Relaxed structures: Pm-3m VRh3(100) on Fm-3m CdO(100)

4 cells of VRh3(100) on 5 of CdO(100), with [001] along [01-3]; the film is strained by −1.3% and −1.3% in the plane and +1.2% along its normal. The learned potential PET-MAD placed the film on the substrate, for up to three pairs of terminations. DFT then relaxed up to 6 Å on each side of the interface, with the rest of the substrate held and the rest of the film rigid, and the same atoms of each slab alone.

The interface (50 Cd, 50 O, 48 Rh and 16 V atoms), relaxed in r2SCAN+rVV10:
164
Lattice="3.3274 6.6548 0 -6.6548 3.3274 0 0 0 50.4" pbc="T T F"
O -3.328 3.326 6.847
O 0 3.326 6.847
O -3.328 6.654 6.847
O 0 6.654 6.847
O 3.327 6.654 6.847
Cd -1.663 1.662 6.854
Cd -4.99 4.989 6.854
Cd -1.663 4.989 6.854
Cd 1.665 4.989 6.854
Cd -1.663 8.317 6.854
O -1.668 1.662 9.19
Cd -3.33 3.325 9.178
Cd -0.003 3.325 9.178
O -4.995 4.989 9.19
O -1.668 4.989 9.19
O 1.66 4.989 9.19
Cd -3.33 6.653 9.178
Cd -0.003 6.653 9.178
Cd 3.325 6.653 9.178
O -1.668 8.317 9.19
O 0 0 11.518
Cd -1.664 1.664 11.518
O -3.327 3.327 11.518
O 0 3.327 11.518
Cd -4.991 4.991 11.518
Cd -1.664 4.991 11.518
Cd 1.664 4.991 11.518
O -3.327 6.655 11.518
O 0 6.655 11.518
Cd -1.664 8.319 11.518
Cd 0 0 13.871
O -1.664 1.664 13.871
Cd -3.327 3.327 13.871
Cd 0 3.327 13.871
O -4.991 4.991 13.871
O -1.664 4.991 13.871
O 1.664 4.991 13.871
Cd -3.327 6.655 13.871
Cd 0 6.655 13.871
O -1.664 8.319 13.871
O 0 0 16.224
Cd -1.664 1.664 16.224
O -3.327 3.327 16.224
O 0 3.327 16.224
Cd -4.991 4.991 16.224
Cd -1.664 4.991 16.224
Cd 1.664 4.991 16.224
O -3.327 6.655 16.224
O 0 6.655 16.224
Cd -1.664 8.319 16.224
Cd 0 0 18.577
O -1.664 1.664 18.577
Cd -3.327 3.327 18.577
Cd 0 3.327 18.577
O -4.991 4.991 18.577
O -1.664 4.991 18.577
O 1.664 4.991 18.577
Cd -3.327 6.655 18.577
Cd 0 6.655 18.577
O -1.664 8.319 18.577
O 0 0 20.93
Cd -1.664 1.664 20.93
O -3.327 3.327 20.93
O 0 3.327 20.93
Cd -4.991 4.991 20.93
Cd -1.664 4.991 20.93
Cd 1.664 4.991 20.93
O -3.327 6.655 20.93
O 0 6.655 20.93
Cd -1.664 8.319 20.93
Cd 0 0 23.282
O -1.664 1.664 23.282
Cd -3.327 3.327 23.282
Cd 0 3.327 23.282
O -4.991 4.991 23.282
O -1.664 4.991 23.282
O 1.664 4.991 23.282
Cd -3.327 6.655 23.282
Cd 0 6.655 23.282
O -1.664 8.319 23.282
Cd -1.667 1.663 25.595
Cd -5 4.991 25.565
Cd -1.667 4.984 25.563
Cd 1.663 4.998 25.564
Cd -1.659 8.318 25.564
O 0.035 3.335 25.728
O -3.338 3.362 25.726
O -0.037 6.645 25.73
O -3.329 6.657 25.747
O -3.324 9.948 25.725
O -1.675 1.662 27.895
Cd -3.333 6.652 27.922
Cd -3.68 2.847 28.006
Cd -0.493 3.663 27.998
Cd -6.324 3.805 28.005
Cd 0.471 6.314 28.006
O -2.512 4.644 28.712
O 2.497 5.336 28.693
O -5.349 5.846 28.701
O -1.324 7.464 28.709
Rh -1.671 1.67 30.26
V 0.859 2.476 30.418
V -2.524 4.18 30.427
V 2.466 5.751 30.42
V -0.899 7.477 30.433
Rh -5.018 3.311 30.461
Rh -0.025 4.975 30.459
Rh -3.35 6.64 30.565
Rh -0.045 0.835 32.309
Rh -3.332 2.458 32.307
Rh -0.877 3.293 32.31
Rh 1.621 4.147 32.31
Rh -4.187 4.957 32.311
Rh -1.67 5.804 32.312
Rh 0.829 6.66 32.301
Rh -2.517 8.319 32.315
Rh -1.69 1.647 34.231
Rh -5.015 3.312 34.223
Rh -0.022 4.978 34.222
Rh -3.355 6.639 34.233
V 0.798 2.475 34.253
V -2.514 4.137 34.254
V 2.47 5.816 34.253
V -0.851 7.474 34.252
Rh -0.024 0.817 36.129
Rh -3.352 2.48 36.129
Rh -0.856 3.312 36.129
Rh 1.639 4.144 36.129
Rh -4.184 4.976 36.129
Rh -1.688 5.808 36.129
Rh 0.808 6.64 36.129
Rh -2.52 8.303 36.129
Rh -1.688 1.649 38.036
V 0.807 2.48 38.036
Rh -5.016 3.312 38.036
V -2.52 4.144 38.036
Rh -0.024 4.976 38.036
V 2.471 5.808 38.036
Rh -3.352 6.64 38.036
V -0.856 7.472 38.036
Rh -0.026 0.816 39.903
Rh -3.353 2.48 39.903
Rh -0.858 3.312 39.903
Rh 1.638 4.144 39.903
Rh -4.185 4.976 39.903
Rh -1.689 5.807 39.903
Rh 0.806 6.64 39.903
Rh -2.521 8.303 39.903
Rh -1.689 1.649 41.805
Rh -5.017 3.313 41.805
Rh -0.026 4.976 41.805
Rh -3.353 6.64 41.805
V 0.81 2.481 41.885
V -2.518 4.145 41.885
V 2.473 5.808 41.885
V -0.854 7.472 41.885
Rh -0.023 0.818 43.609
Rh -3.35 2.481 43.609
Rh -0.854 3.312 43.61
Rh 1.641 4.145 43.609
Rh -4.181 4.975 43.61
Rh -1.686 5.809 43.609
Rh 0.81 6.639 43.61
Rh -2.518 8.303 43.61

The strained slab of Pm-3m VRh3(100) alone (48 Rh and 16 V atoms), relaxed in r2SCAN+rVV10:
64
Lattice="3.3274 6.6548 0 -6.6548 3.3274 0 0 0 26.88" pbc="T T F"
Rh -1.685 1.643 6.802
Rh -5.026 3.307 6.801
Rh -0.029 4.977 6.802
Rh -3.348 6.641 6.802
V 0.804 2.484 7.068
V -2.52 4.148 7.068
V 2.47 5.811 7.068
V -0.86 7.475 7.068
Rh -0.026 0.818 8.725
Rh -3.354 2.482 8.72
Rh -0.858 3.313 8.718
Rh 1.637 4.145 8.722
Rh -4.186 4.977 8.718
Rh -1.69 5.809 8.723
Rh 0.805 6.641 8.723
Rh -2.522 8.304 8.723
Rh -1.69 1.651 10.664
V 0.807 2.482 10.74
Rh -5.017 3.314 10.664
V -2.523 4.146 10.74
Rh -0.027 4.976 10.664
V 2.469 5.809 10.739
Rh -3.354 6.64 10.664
V -0.856 7.473 10.739
Rh -0.026 0.818 12.57
Rh -3.354 2.482 12.57
Rh -0.858 3.313 12.57
Rh 1.637 4.145 12.57
Rh -4.186 4.977 12.57
Rh -1.69 5.809 12.57
Rh 0.806 6.641 12.57
Rh -2.522 8.305 12.57
Rh -1.69 1.65 14.478
V 0.806 2.482 14.478
Rh -5.017 3.313 14.478
V -2.522 4.145 14.478
Rh -0.026 4.977 14.478
V 2.469 5.809 14.478
Rh -3.354 6.641 14.478
V -0.858 7.473 14.478
Rh -0.028 0.818 16.344
Rh -3.355 2.481 16.344
Rh -0.859 3.314 16.344
Rh 1.636 4.145 16.344
Rh -4.187 4.977 16.344
Rh -1.691 5.809 16.344
Rh 0.804 6.641 16.344
Rh -2.523 8.305 16.344
Rh -1.691 1.65 18.246
Rh -5.019 3.314 18.246
Rh -0.027 4.978 18.246
Rh -3.355 6.641 18.246
V 0.808 2.482 18.326
V -2.52 4.146 18.326
V 2.472 5.81 18.326
V -0.856 7.473 18.326
Rh -0.025 0.819 20.05
Rh -3.352 2.483 20.05
Rh -0.856 3.313 20.051
Rh 1.639 4.146 20.05
Rh -4.183 4.977 20.051
Rh -1.688 5.81 20.05
Rh 0.808 6.64 20.051
Rh -2.519 8.304 20.051

The interface (50 Cd, 50 O, 48 Rh and 16 V atoms), relaxed in r2SCAN+rVV10:
164
Lattice="3.3274 6.6548 0 -6.6548 3.3274 0 0 0 50.4" pbc="T T F"
Cd -1.663 1.662 6.828
O -3.328 3.326 6.82
O 0 3.326 6.82
Cd -4.99 4.989 6.828
Cd -1.663 4.989 6.828
Cd 1.665 4.989 6.828
O -3.328 6.654 6.82
O 0 6.654 6.82
O 3.327 6.654 6.82
Cd -1.663 8.317 6.828
O -1.668 1.662 9.164
Cd -3.33 3.325 9.152
Cd -0.003 3.325 9.152
O -4.995 4.989 9.164
O -1.668 4.989 9.164
O 1.66 4.989 9.164
Cd -3.33 6.653 9.152
Cd -0.003 6.653 9.152
Cd 3.325 6.653 9.152
O -1.668 8.317 9.164
O 0 0 11.492
Cd -1.664 1.664 11.492
O -3.327 3.327 11.492
O 0 3.327 11.492
Cd -4.991 4.991 11.492
Cd -1.664 4.991 11.492
Cd 1.664 4.991 11.492
O -3.327 6.655 11.492
O 0 6.655 11.492
Cd -1.664 8.319 11.492
Cd 0 0 13.845
O -1.664 1.664 13.845
Cd -3.327 3.327 13.845
Cd 0 3.327 13.845
O -4.991 4.991 13.845
O -1.664 4.991 13.845
O 1.664 4.991 13.845
Cd -3.327 6.655 13.845
Cd 0 6.655 13.845
O -1.664 8.319 13.845
O 0 0 16.198
Cd -1.664 1.664 16.198
O -3.327 3.327 16.198
O 0 3.327 16.198
Cd -4.991 4.991 16.198
Cd -1.664 4.991 16.198
Cd 1.664 4.991 16.198
O -3.327 6.655 16.198
O 0 6.655 16.198
Cd -1.664 8.319 16.198
Cd 0 0 18.55
O -1.664 1.664 18.55
Cd -3.327 3.327 18.55
Cd 0 3.327 18.55
O -4.991 4.991 18.55
O -1.664 4.991 18.55
O 1.664 4.991 18.55
Cd -3.327 6.655 18.55
Cd 0 6.655 18.55
O -1.664 8.319 18.55
O 0 0 20.903
Cd -1.664 1.664 20.903
O -3.327 3.327 20.903
O 0 3.327 20.903
Cd -4.991 4.991 20.903
Cd -1.664 4.991 20.903
Cd 1.664 4.991 20.903
O -3.327 6.655 20.903
O 0 6.655 20.903
Cd -1.664 8.319 20.903
Cd 0 0 23.256
O -1.664 1.664 23.256
Cd -3.327 3.327 23.256
Cd 0 3.327 23.256
O -4.991 4.991 23.256
O -1.664 4.991 23.256
O 1.664 4.991 23.256
Cd -3.327 6.655 23.256
Cd 0 6.655 23.256
O -1.664 8.319 23.256
Cd -1.663 4.992 25.508
O 0 0.001 25.628
Cd -1.665 1.662 25.602
O -3.363 3.312 25.604
O 0.016 3.293 25.604
Cd -4.993 4.994 25.601
Cd 1.667 4.99 25.602
O -3.343 6.692 25.604
O 0.036 6.672 25.604
Cd -1.661 8.322 25.602
O -1.663 4.993 27.708
Cd -0.069 3.336 27.911
Cd -3.319 3.398 27.911
Cd -3.258 6.649 27.91
Cd -0.007 6.587 27.91
Cd 0.001 0.003 27.952
O -1.701 1.594 28.025
O -5.062 5.03 28.025
O 1.737 4.957 28.03
O -1.627 8.393 28.031
Rh -1.71 0.882 30.197
Rh 2.45 4.944 30.198
Rh -5.771 5.042 30.197
Rh -1.611 9.104 30.198
Rh -2.462 3.347 30.47
Rh -0.014 4.191 30.47
Rh -3.306 5.795 30.47
Rh -0.858 6.639 30.471
V -6.651 3.329 31.939
V -3.324 1.666 32.096
V -4.988 6.656 32.096
Rh -0.754 2.407 32.164
Rh -4.247 4.087 32.163
V -1.66 4.992 32.188
Rh 0.925 5.899 32.164
Rh -2.566 7.579 32.164
Rh -2.498 3.321 34.048
Rh 0.011 4.156 34.048
Rh -3.332 5.83 34.048
Rh -0.823 6.665 34.048
Rh -1.652 0.837 34.102
Rh -5.816 4.985 34.102
Rh 2.495 5.001 34.102
Rh -1.669 9.149 34.102
V -3.324 1.666 35.956
Rh -0.829 2.498 35.956
V -6.651 3.329 35.956
Rh -4.156 4.161 35.956
V -1.66 4.993 35.956
Rh 0.835 5.825 35.956
V -4.988 6.657 35.956
Rh -2.492 7.489 35.956
Rh -1.66 0.834 37.864
Rh -4.988 2.498 37.864
Rh -2.492 3.329 37.864
Rh 0.003 4.161 37.864
Rh -5.82 4.993 37.864
Rh -3.324 5.825 37.864
Rh -0.828 6.657 37.864
Rh -4.156 8.32 37.864
V -3.323 1.666 39.693
V -6.65 3.329 39.693
V -1.659 4.993 39.693
V -4.987 6.657 39.693
Rh -0.828 2.498 39.766
Rh -4.156 4.161 39.766
Rh 0.835 5.825 39.766
Rh -2.492 7.489 39.766
Rh -1.661 0.832 41.682
Rh -4.988 2.496 41.682
Rh -2.494 3.327 41.682
Rh 0.003 4.16 41.682
Rh -5.821 4.99 41.682
Rh -3.324 5.823 41.682
Rh -0.83 6.654 41.682
Rh -4.157 8.318 41.682
V -3.319 1.665 43.409
V -6.646 3.328 43.409
V -1.655 4.992 43.409
V -4.983 6.656 43.409
Rh -0.832 2.499 43.602
Rh -4.159 4.162 43.602
Rh 0.832 5.826 43.602
Rh -2.496 7.49 43.602

The strained slab of Pm-3m VRh3(100) alone (48 Rh and 16 V atoms), relaxed in r2SCAN+rVV10:
64
Lattice="3.3274 6.6548 0 -6.6548 3.3274 0 0 0 26.88" pbc="T T F"
Rh -1.659 0.836 6.799
Rh -4.987 2.5 6.799
Rh -2.491 3.332 6.799
Rh 0.004 4.164 6.799
Rh -5.819 4.996 6.799
Rh -3.323 5.827 6.799
Rh -0.828 6.659 6.799
Rh -4.155 8.323 6.799
V -3.323 1.668 8.519
V -6.65 3.331 8.519
V -1.659 4.995 8.52
V -4.987 6.659 8.519
Rh -0.828 2.5 8.624
Rh -4.156 4.164 8.624
Rh 0.836 5.828 8.624
Rh -2.492 7.491 8.624
Rh -1.66 0.837 10.519
Rh -4.987 2.5 10.519
Rh -2.492 3.332 10.519
Rh 0.004 4.164 10.519
Rh -5.819 4.996 10.519
Rh -3.324 5.828 10.519
Rh -0.828 6.659 10.519
Rh -4.155 8.323 10.519
V -3.324 1.668 12.404
Rh -0.828 2.5 12.404
V -6.651 3.332 12.404
Rh -4.156 4.164 12.404
V -1.66 4.996 12.404
Rh 0.835 5.827 12.404
V -4.987 6.659 12.404
Rh -2.492 7.491 12.404
Rh -1.66 0.836 14.312
Rh -4.987 2.5 14.312
Rh -2.492 3.332 14.312
Rh 0.004 4.164 14.312
Rh -5.819 4.996 14.312
Rh -3.324 5.827 14.312
Rh -0.828 6.659 14.312
Rh -4.156 8.323 14.312
V -3.323 1.668 16.141
V -6.65 3.332 16.141
V -1.659 4.996 16.141
V -4.986 6.66 16.141
Rh -0.828 2.5 16.213
Rh -4.155 4.164 16.213
Rh 0.836 5.828 16.213
Rh -2.492 7.491 16.213
Rh -1.66 0.835 18.13
Rh -4.988 2.499 18.13
Rh -2.493 3.329 18.13
Rh 0.003 4.162 18.13
Rh -5.821 4.993 18.13
Rh -3.324 5.826 18.13
Rh -0.83 6.657 18.13
Rh -4.157 8.32 18.13
V -3.318 1.667 19.857
V -6.646 3.331 19.857
V -1.655 4.995 19.857
V -4.982 6.658 19.857
Rh -0.832 2.501 20.049
Rh -4.159 4.165 20.049
Rh 0.832 5.829 20.049
Rh -2.495 7.492 20.049
